Relaxed surfaces of InAlP2 (Pna21)

Miller indices refer to the conventional cell with roughly a = 6.9 Å, b = 7.9 Å, c = 6.5 Å. A slab's termination, or an adsorbate's site, needn't be the most stable one. Unless it was free, the lattice is the bulk crystal's, which may come from another functional.

A (100) slab (8 Al, 8 In and 16 P atoms), relaxed in r2SCAN:
32
Lattice="6.5949 0 0 0 8.0263 0 0 0 26.0635" pbc="T T F"
P 5.969 6.931 6.982
P 5.725 3.112 7.119
In 3.639 6.992 7.701
Al 3.588 3.041 7.83
In 6.491 1.009 8.327
P 2.312 4.928 8.311
Al 6.474 5.021 8.284
P 2.498 1.09 8.51
P 5.821 5.109 10.602
In 3.259 5.01 10.746
P 5.63 0.908 10.775
Al 3.256 1.003 10.787
Al 6.527 7.017 11.819
P 2.314 7.12 11.806
In 6.533 3.014 11.875
P 2.502 2.907 11.978
P 5.799 6.92 14.085
Al 3.229 3.004 14.244
In 3.236 7.028 14.188
P 5.611 3.107 14.258
In 6.557 0.997 15.318
P 2.333 4.921 15.289
Al 6.554 5.016 15.277
P 2.523 1.096 15.461
P 5.796 5.103 17.553
In 3.194 5.022 17.736
P 5.61 0.915 17.753
Al 3.176 1.008 17.78
Al 0.291 7.055 18.234
In 0.342 2.979 18.362
P 2.427 7.125 18.944
P 2.672 2.918 19.081

A (010) slab (8 Al, 8 In and 16 P atoms), relaxed in r2SCAN:
32
Lattice="6.5949 0 0 0 6.9339 0 0 0 28.5841" pbc="T T F"
P 2.612 4.022 7.003
P 5.671 6.565 7.196
In 0.251 4.421 7.68
Al 3.506 6.008 7.737
P 2.332 0.496 9.171
Al 6.52 0.531 9.203
In 3.271 2.878 9.19
P 5.834 2.807 9.377
P 5.825 6.278 11.162
Al 6.557 4.014 11.301
In 3.26 6.334 11.315
P 2.345 3.946 11.355
P 5.633 2.975 13.204
In 6.558 0.599 13.265
Al 3.256 2.922 13.279
P 2.52 0.668 13.401
P 2.52 4.135 15.183
In 6.558 4.066 15.319
Al 3.256 6.389 15.305
P 5.633 6.442 15.38
P 2.345 0.479 17.229
Al 6.557 0.547 17.283
In 3.26 2.867 17.269
P 5.825 2.811 17.422
P 5.834 6.274 19.207
P 2.332 3.963 19.413
Al 6.52 3.998 19.381
In 3.271 6.345 19.395
Al 3.506 2.541 20.847
In 0.251 0.954 20.904
P 5.671 3.098 21.388
P 2.612 0.555 21.581

A (110) slab (8 Al, 8 In and 16 P atoms), relaxed in r2SCAN with the first 12 atoms held:
32
Lattice="6.5949 0 0 0 10.6067 0 0 0 23.9465" pbc="T T F"
P 5.862 1.898 10.088
In 3.304 1.854 10.201
In 0.006 7.948 11.116
P 2.564 8.066 11.089
P 5.862 5.533 11.529
In 3.304 5.651 11.503
In 0.006 1.138 12.417
P 2.564 1.094 12.53
Al 3.297 9.469 12.857
P 5.674 9.432 12.971
P 2.376 4.768 13.711
Al 0 4.886 13.69
P 2.678 7.308 7.126
P 5.719 4.75 7.582
In 0.294 6.94 7.681
Al 3.568 5.409 8.053
P 2.495 0.348 8.309
Al 0.334 0.183 8.935
Al 3.233 8.803 8.885
P 5.667 8.838 8.858
P 2.375 4.173 9.634
Al 6.563 4.151 9.698
Al 3.282 2.623 14.231
P 5.679 2.753 14.175
P 2.368 8.707 14.926
In 3.629 6.529 14.995
Al 6.542 8.579 15.052
P 6.01 6.321 15.492
In 0.315 1.447 15.985
In 3.641 10.458 16.272
P 2.657 2.133 16.457
P 5.971 9.938 16.923

A (120) slab (12 Al, 12 In and 24 P atoms), relaxed in r2SCAN:
48
Lattice="6.5949 0 0 0 16.0231 0 0 0 22.7026" pbc="T T F"
P 2.411 15.997 6.943
P 2.638 4.143 7.052
P 2.412 11.869 7.13
P 2.644 8.027 7.239
In 0.317 4.01 7.802
In 0.276 8.055 7.818
Al 0.274 12.006 7.827
Al 0.329 15.971 7.809
In 3.182 1.979 8.3
In 3.158 13.987 8.316
P 5.779 14.005 8.339
Al 3.177 6.028 8.377
Al 3.16 10.027 8.386
P 5.589 10.144 8.404
P 5.779 1.863 8.528
P 5.591 6.017 8.597
P 2.302 5.97 10.612
P 2.491 10.128 10.696
P 2.315 1.865 10.756
Al 6.528 1.967 10.814
Al 6.514 5.963 10.814
In 6.52 10.023 10.846
P 2.507 14.037 10.848
In 6.533 14.048 10.848
Al 3.23 0.013 11.888
P 5.612 0.116 11.947
In 3.235 3.956 11.855
P 5.804 3.967 11.854
In 3.222 7.98 11.857
Al 3.216 12.041 11.889
P 5.788 7.875 12.007
P 5.599 12.034 12.091
P 2.294 11.987 14.106
P 2.481 0.118 14.174
P 2.292 7.86 14.299
Al 6.458 7.977 14.317
Al 6.475 11.976 14.326
In 6.48 0.002 14.402
P 2.482 3.999 14.364
In 6.455 4.016 14.386
Al 3.627 2.033 14.893
Al 3.572 5.998 14.876
In 3.574 9.949 14.884
In 3.615 13.994 14.9
P 5.942 9.977 15.463
P 5.71 6.135 15.573
P 5.936 13.861 15.651
P 5.708 2.007 15.76

A (210) slab (16 Al, 16 In and 32 P atoms), relaxed in r2SCAN with the first 24 atoms held:
64
Lattice="6.5949 0 0 0 17.4862 0 0 0 26.4909" pbc="T T F"
Al 3.297 13.575 11.144
P 5.674 13.505 11.242
In 0.006 15.877 11.408
P 2.564 15.802 11.503
P 5.862 2.85 11.88
In 3.304 2.971 11.89
In 0.006 5.278 12.21
P 2.564 5.399 12.22
P 5.862 9.933 12.597
In 3.304 9.857 12.692
P 2.376 12.23 12.858
Al 0 12.16 12.955
Al 3.297 16.782 13.535
P 5.674 16.901 13.551
P 2.376 1.465 13.731
Al 0 1.585 13.747
Al 3.297 6.207 14.327
P 5.674 6.137 14.425
In 0.006 8.509 14.59
P 2.564 8.434 14.685
P 5.862 12.968 15.063
In 3.304 13.089 15.073
In 0.006 15.396 15.392
P 2.564 15.516 15.403
P 5.718 14.042 7.015
P 2.409 16.295 7.223
Al 3.547 14.364 7.679
Al 0.226 15.877 7.825
P 5.711 3.285 7.875
P 2.648 5.834 8.171
Al 3.547 3.747 8.491
P 5.984 10.136 8.507
In 0.243 5.373 8.622
In 6.521 12.579 8.963
P 2.53 12.744 9.035
In 3.636 10.462 9.125
In 3.275 17.212 9.441
P 5.854 17.303 9.413
P 2.366 2.111 9.655
Al 6.558 2.077 9.711
Al 3.29 6.637 10.294
P 5.68 6.811 10.354
P 2.366 8.819 10.538
Al 6.573 9.024 10.493
P 5.855 2.586 15.783
In 3.288 2.418 15.944
P 2.387 4.833 16.046
Al 6.589 4.824 16.202
Al 3.286 9.387 16.776
P 5.679 9.538 16.758
P 2.377 11.579 16.933
Al 6.58 11.728 16.992
In 0.329 0.949 17.384
P 5.635 16.278 17.645
Al 3.203 16.396 17.563
In 3.602 6.102 17.875
P 2.678 1.158 18.052
In 0.302 7.768 18.117
P 5.951 5.466 18.384
In 3.538 13.039 18.65
P 2.658 8.241 18.744
Al 0.261 14.636 18.781
P 5.937 12.558 19.106
P 2.413 15.119 19.396

A (320) slab (24 Al, 24 In and 48 P atoms), relaxed in r2SCAN:
96
Lattice="6.5949 0 0 0 27.7869 0 0 0 24.6059" pbc="T T F"
P 5.883 24.821 7.028
P 2.35 27.319 7.005
P 5.643 4.067 7.131
P 2.351 6.317 7.078
P 5.912 17.716 7.113
P 5.666 10.83 7.219
P 2.606 13.4 7.23
P 2.611 20.516 7.165
Al 0.169 5.981 7.732
In 0.208 12.98 7.744
In 3.561 18.263 7.702
In 3.512 25.217 7.681
Al 0.228 26.802 7.725
Al 3.465 4.444 7.777
Al 3.509 11.366 7.8
In 0.269 19.93 7.753
P 2.322 9.878 9.146
In 3.217 0.541 9.182
In 6.517 2.906 9.222
In 3.23 7.488 9.168
P 5.807 7.552 9.177
Al 6.515 9.829 9.174
Al 3.248 14.461 9.235
Al 6.546 16.794 9.192
P 5.799 0.439 9.289
P 2.499 2.998 9.344
P 5.638 14.601 9.305
P 2.343 16.659 9.253
Al 3.241 21.406 9.258
In 6.547 23.767 9.259
P 5.632 21.384 9.433
P 2.518 23.67 9.449
P 5.812 10.853 11.226
P 5.818 17.982 11.152
P 2.331 20.293 11.166
In 3.246 10.972 11.295
In 6.547 13.316 11.347
P 2.52 13.439 11.279
In 3.249 17.901 11.317
Al 6.541 20.248 11.32
P 5.62 25.011 11.322
P 2.32 27.07 11.254
Al 6.532 27.2 11.32
P 5.619 3.983 11.385
Al 3.236 4.054 11.357
P 2.511 6.319 11.373
In 6.54 6.371 11.355
Al 3.238 24.884 11.375
P 5.809 0.602 13.233
P 2.322 2.938 13.221
Al 6.534 2.867 13.249
Al 6.536 9.824 13.231
In 3.242 0.55 13.251
Al 3.235 7.508 13.286
P 2.323 9.698 13.284
Al 3.244 14.46 13.286
In 6.547 16.807 13.289
P 5.817 21.269 13.327
In 3.249 21.392 13.259
In 6.543 23.736 13.311
P 5.617 7.638 13.352
P 5.629 14.415 13.44
P 2.515 23.855 13.38
P 2.521 16.726 13.454
P 5.815 11.038 15.157
P 2.335 13.324 15.172
P 5.797 3.923 15.262
P 2.502 6.482 15.317
In 3.25 10.941 15.347
Al 6.538 13.302 15.348
P 2.341 20.107 15.301
In 3.22 4.015 15.384
In 6.515 6.38 15.423
Al 3.248 17.914 15.414
P 5.641 18.049 15.353
Al 6.545 20.247 15.371
Al 3.217 24.879 15.432
P 2.51 27.156 15.429
In 6.527 27.22 15.438
P 5.62 24.83 15.46
Al 0.167 2.477 16.829
Al 0.211 23.342 16.806
Al 3.466 0.94 16.874
Al 3.526 7.906 16.881
In 0.215 9.491 16.925
In 3.567 14.779 16.853
In 0.263 16.445 16.903
In 3.506 21.728 16.862
P 5.909 14.192 17.441
P 5.904 21.308 17.376
P 2.368 23.878 17.387
P 5.648 0.604 17.528
P 2.346 2.854 17.475
P 2.614 16.992 17.493
P 5.648 7.389 17.601
P 2.586 9.888 17.578

A (110) slab (16 Al, 16 In and 32 P atoms), relaxed in r2SCAN:
64
Lattice="6.5949 0 0 0 21.2133 0 0 0 25.2746" pbc="T T F"
P 2.609 18.784 7.008
P 5.889 16.013 7.485
In 0.282 18.291 7.691
In 3.542 16.676 7.968
P 2.638 1.173 8.413
P 2.586 11.778 8.415
P 5.648 9.254 8.908
Al 3.181 20.142 8.873
In 0.274 0.986 8.976
In 0.189 11.465 9.004
P 5.597 20.031 9.053
Al 3.485 9.887 9.36
P 2.385 4.79 9.527
Al 6.527 15.485 9.694
P 2.324 15.368 9.778
Al 3.147 2.654 10.181
P 5.58 2.768 10.215
Al 3.228 13.206 10.178
P 5.618 13.355 10.224
Al 0.253 4.722 10.291
P 2.309 8.656 10.956
Al 6.495 8.657 11.024
P 2.31 19.31 10.952
Al 6.52 19.263 11.129
In 3.235 6.277 11.37
P 5.791 17.019 11.393
P 5.808 6.42 11.482
In 3.22 16.994 11.559
P 2.507 2.025 12.411
P 2.49 12.6 12.384
In 6.53 1.881 12.466
In 6.51 12.473 12.48
In 3.233 10.178 12.808
In 3.212 20.799 12.795
P 5.804 10.033 12.864
P 5.788 20.672 12.89
In 6.517 16.278 13.715
P 2.51 5.638 13.792
In 6.532 5.781 13.905
P 2.493 16.253 13.881
Al 3.223 14.009 14.146
Al 3.197 3.401 14.25
P 5.607 3.402 14.319
P 5.607 13.962 14.323
Al 3.55 7.336 14.983
P 2.282 9.291 15.059
Al 6.444 9.404 15.093
P 2.32 19.917 15.051
Al 6.525 20.065 15.097
P 5.622 17.904 15.497
Al 3.23 17.787 15.58
P 5.682 7.269 15.747
Al 0.187 2.171 15.915
P 2.3 13.241 16.222
In 3.486 0.593 16.27
In 3.572 11.072 16.298
P 2.35 2.804 16.366
Al 6.478 13.129 16.402
P 5.883 0.28 16.86
P 5.936 10.885 16.862
In 0.245 16.596 17.307
In 3.579 14.981 17.583
P 2.591 17.259 17.789
P 5.906 14.488 18.266

A (210) slab (32 Al, 32 In and 64 P atoms), relaxed in r2SCAN:
128
Lattice="6.5949 0 0 0 34.9724 0 0 0 27.2824" pbc="T T F"
P 5.668 31.533 7.008
P 2.36 33.777 7.224
Al 3.501 31.849 7.687
Al 0.178 33.362 7.832
P 5.675 3.28 7.858
P 5.659 20.744 7.878
P 2.615 5.832 8.154
P 2.584 23.294 8.176
Al 3.517 3.747 8.491
P 5.922 10.137 8.528
Al 3.509 21.218 8.508
P 5.924 27.616 8.488
In 0.217 5.358 8.619
In 0.183 22.822 8.64
P 2.618 12.907 8.893
In 6.482 30.056 8.937
In 3.587 27.958 9.143
P 2.484 30.239 9.056
In 3.57 10.609 9.172
P 5.92 17.208 9.21
In 0.273 12.268 9.417
In 3.234 34.714 9.427
P 5.812 34.779 9.428
P 2.329 2.12 9.664
Al 6.523 2.067 9.687
Al 6.455 19.454 9.696
P 2.29 19.584 9.654
In 3.581 17.429 9.915
Al 3.256 6.659 10.267
Al 3.235 24.129 10.279
P 5.646 6.792 10.353
P 5.623 24.293 10.352
P 2.352 8.841 10.533
Al 6.554 8.983 10.488
Al 6.523 26.502 10.468
P 2.315 26.309 10.551
Al 3.257 13.551 11.071
P 5.647 13.535 11.248
P 5.62 30.982 11.213
Al 3.238 31.076 11.178
In 6.548 15.948 11.312
In 6.537 33.353 11.446
P 2.515 15.781 11.511
P 2.508 33.31 11.49
P 5.82 2.853 11.843
In 3.253 2.959 11.924
P 5.803 20.33 11.852
In 3.235 20.478 11.925
In 6.557 5.287 12.237
P 2.529 5.411 12.183
In 6.522 22.769 12.225
P 2.498 22.91 12.208
P 5.828 9.941 12.57
P 5.799 27.421 12.562
In 3.259 9.84 12.724
In 3.239 27.321 12.731
P 2.339 12.235 12.84
P 2.304 29.702 12.858
Al 6.516 29.652 12.946
Al 6.547 12.177 12.984
P 5.626 16.896 13.523
Al 3.221 34.263 13.542
Al 3.251 16.757 13.563
P 5.604 34.41 13.565
Al 6.548 1.61 13.719
P 2.307 18.929 13.718
Al 6.519 19.076 13.74
P 2.329 1.47 13.759
Al 3.25 6.189 14.298
Al 3.218 23.687 14.336
P 5.637 6.132 14.443
P 5.601 23.637 14.425
In 6.556 8.527 14.558
In 6.536 26.018 14.552
P 2.53 8.426 14.712
P 2.501 25.918 14.72
In 3.259 13.079 15.046
P 5.827 12.955 15.099
P 5.795 30.429 15.075
In 3.225 30.57 15.057
In 6.551 15.408 15.358
P 2.522 15.514 15.439
In 6.532 32.861 15.358
P 2.506 33.009 15.43
P 5.812 2.586 15.771
In 3.239 19.986 15.836
P 5.805 20.029 15.792
In 3.25 2.419 15.97
P 2.349 4.832 16.035
Al 6.535 22.263 16.104
P 2.322 22.357 16.069
Al 6.554 4.816 16.212
P 5.649 9.526 16.75
P 5.612 27.03 16.731
Al 3.257 9.383 16.794
Al 3.225 26.837 16.814
P 2.349 11.575 16.929
P 2.326 29.046 16.931
Al 6.554 11.708 17.016
Al 6.533 29.21 17.004
In 0.284 0.937 17.368
P 5.627 16.247 17.618
Al 3.226 16.3 17.595
P 5.587 33.755 17.628
Al 3.158 33.885 17.587
In 3.57 6.099 17.865
P 2.514 18.56 17.854
In 6.532 18.625 17.855
P 2.623 1.159 18.072
In 0.272 7.758 18.11
In 0.289 25.381 18.139
P 5.781 23.1 18.227
In 3.184 23.283 18.345
P 5.916 5.459 18.389
In 3.48 30.517 18.643
In 3.514 13.008 18.663
P 2.624 8.23 18.754
Al 0.219 14.62 18.791
P 2.627 25.723 18.794
Al 0.212 32.121 18.774
P 5.912 12.535 19.128
P 5.881 30.045 19.106
P 2.377 15.086 19.425
P 2.361 32.595 19.405
Al 3.476 19.977 19.451
Al 0.203 21.49 19.596
P 5.658 19.562 20.059
P 2.371 21.806 20.274
